Relaxed surfaces of Hf3ZrN2 (C2/m)

Miller indices refer to the conventional cell with roughly a = 11.9 Å, b = 3.3 Å, c = 11.3 Å, beta = 118.6°. A slab's termination, or an adsorbate's site, needn't be the most stable one. Unless it was free, the lattice is the bulk crystal's, which may come from another functional.

A (10-1) slab (18 Hf, 12 N and 6 Zr atoms), relaxed in r2SCAN:
36
Lattice="3.2428 0 0 0 11.7802 0 0 0 27.8072" pbc="T T F"
Hf 0 5.669 7.623
N 1.621 4.195 7.695
N 0 10.162 7.711
Hf 1.621 11.611 7.659
Hf 0 2.656 8.04
Zr 1.621 8.552 7.974
Zr 1.621 4.441 10.042
Hf 0 10.323 10.023
N 0 2.806 10.237
N 1.621 8.729 10.205
Hf 1.621 1.256 10.398
Hf 0 7.17 10.361
Hf 1.621 8.96 12.422
Hf 0 3.061 12.46
N 0 7.403 12.621
N 1.621 1.542 12.676
Hf 1.621 5.85 12.871
Zr 0 11.7 12.899
Hf 1.621 1.748 14.936
Zr 0 7.678 14.909
N 1.621 6.056 15.131
N 0 0.195 15.186
Hf 0 4.537 15.347
Hf 1.621 10.418 15.385
Hf 0 0.428 17.446
Hf 1.621 6.342 17.409
N 0 4.792 17.57
N 1.621 10.649 17.602
Zr 1.621 3.156 17.765
Hf 0 9.055 17.784
Hf 0 4.942 19.767
Zr 1.621 10.826 19.833
N 1.621 3.402 20.112
Hf 1.621 7.767 20.148
N 0 9.216 20.096
Hf 0 1.928 20.184

A (10-1) slab (18 Hf, 12 N and 6 Zr atoms), relaxed in r2SCAN:
36
Lattice="3.2428 0 0 0 11.7802 0 0 0 27.8017" pbc="T T F"
Hf 0 3.795 7.648
Zr 1.621 9.692 7.604
N 1.621 2.315 7.704
N 0 8.152 7.749
Hf 0 0.765 8.001
Hf 1.621 6.66 8.021
Hf 1.621 2.516 10.019
Hf 0 8.437 10.043
N 0 0.935 10.179
N 1.621 6.866 10.198
Zr 0 5.235 10.386
Hf 1.621 11.149 10.382
Zr 0 1.201 12.443
Hf 1.621 7.062 12.438
N 0 5.504 12.684
N 1.621 11.359 12.673
Hf 1.621 3.947 12.888
Hf 0 9.838 12.87
Hf 0 5.742 14.914
Hf 1.621 11.631 14.932
N 1.621 4.185 15.118
N 0 10.11 15.129
Hf 0 2.627 15.363
Zr 1.621 8.488 15.358
Zr 1.621 4.454 17.415
Hf 0 10.32 17.42
N 0 2.823 17.604
N 1.621 8.754 17.623
Hf 1.621 1.252 17.759
Hf 0 7.173 17.782
Hf 0 3.029 19.78
Hf 1.621 8.924 19.801
N 1.621 1.537 20.052
N 0 7.374 20.098
Hf 1.621 5.894 20.154
Zr 0 11.777 20.197

A (112) slab (30 Hf, 20 N and 10 Zr atoms), relaxed in r2SCAN:
60
Lattice="6.1216 0 0 -2.6702 12.4948 0 0 0 25.3101" pbc="T T F"
Hf 3.646 1.526 7.623
Zr 4.538 4.639 7.592
Hf -0.722 7.765 7.644
N 1.812 0.375 7.711
N 2.636 3.466 7.722
N 3.519 6.628 7.692
N -1.72 9.693 7.72
Hf 0.127 10.895 7.656
Hf 0.735 2.337 8.011
Hf 1.615 5.455 8.014
Hf 2.464 8.567 8.006
Zr 3.313 11.697 7.968
Hf 1.998 0.293 10.026
Hf 2.873 3.421 10.021
Zr 3.757 6.532 10.031
Hf -1.512 9.672 10.027
N 0.916 2.296 10.192
N 1.755 5.396 10.203
N 2.632 8.55 10.178
N 3.499 11.628 10.21
Zr 5.062 1.135 10.358
Hf -0.172 4.262 10.373
Hf 0.694 7.393 10.379
Hf 1.542 10.507 10.38
Hf 1.118 2.222 12.44
Hf 1.984 5.346 12.439
Hf -2.401 11.596 12.444
Zr 2.872 8.461 12.459
N 0.063 4.211 12.648
N 1.772 10.471 12.636
N 5.318 1.052 12.674
N 0.905 7.312 12.662
Zr 4.218 3.062 12.851
Hf -1.015 6.177 12.871
Hf -0.15 9.301 12.87
Hf 0.699 12.421 12.866
Hf 5.548 1.015 14.931
Hf 0.274 4.129 14.931
Hf 1.141 7.261 14.937
Zr 2.027 10.387 14.952
N 4.458 2.973 15.132
N -0.787 6.127 15.107
N 0.052 9.227 15.118
N 0.92 12.39 15.1
Hf 2.48 1.851 15.283
Zr 3.333 4.991 15.279
Hf 4.216 8.102 15.289
Hf -1.03 11.229 15.284
Hf 4.626 2.956 17.304
Hf -0.647 6.068 17.296
Hf 0.233 9.186 17.299
Zr 1.106 12.321 17.342
N 2.689 1.83 17.59
N 3.571 4.895 17.619
N -1.668 8.056 17.588
N -0.844 11.148 17.599
Hf 0.841 0.628 17.654
Hf 1.69 3.757 17.666
Zr 2.551 6.884 17.718
Hf 3.444 9.997 17.687

A (100) slab (12 Hf, 8 N and 4 Zr atoms), relaxed in r2SCAN:
24
Lattice="3.2428 0 0 0 11.2236 0 0 0 22.7804" pbc="T T F"
Hf 1.621 7.461 7.54
Zr 0 10.295 7.522
Hf 1.621 1.872 7.594
Hf 0 4.656 7.58
N 1.621 0.015 8.844
N 0 2.77 8.818
N 1.621 5.629 8.797
N 0 8.391 8.794
Hf 0 6.549 10.036
Hf 1.621 9.341 10.028
Hf 0 0.911 10.08
Zr 1.621 3.75 10.096
Hf 0 4.621 12.744
Zr 1.621 7.419 12.684
Hf 0 10.259 12.701
Hf 1.621 1.829 12.752
N 1.621 11.155 13.936
N 0 2.779 13.986
N 1.621 5.541 13.983
N 0 8.399 13.962
Hf 1.621 3.709 15.241
Hf 0 6.514 15.2
Hf 1.621 9.298 15.187
Zr 0 0.875 15.258

A (20-1) slab (12 Hf, 8 N and 4 Zr atoms), relaxed in r2SCAN:
24
Lattice="3.2428 0 0 1.6214 9.8756 0 0 0 26.5297" pbc="T T F"
Zr 3.243 2.638 7.654
N 1.621 4.18 8.158
Hf 3.243 5.471 8.797
Hf 1.621 0.193 8.975
N 3.243 1.646 9.588
Hf 1.621 3.124 10.227
Hf 1.621 7.694 10.537
N 3.243 9.161 11.013
Hf 3.243 0.729 11.587
Hf 3.243 5.321 11.916
N 1.621 6.748 12.549
Zr 3.243 8.288 13.152
Zr 1.621 2.884 13.378
N 3.243 4.425 13.981
Hf 1.621 5.852 14.614
Hf 3.243 0.568 14.943
N 1.621 2.012 15.517
Hf 3.243 3.478 15.993
Hf 3.243 8.049 16.302
N 1.621 9.526 16.942
Hf 1.621 1.103 17.555
Hf 1.621 5.702 17.733
N 3.243 6.992 18.372
Zr 1.621 8.534 18.875
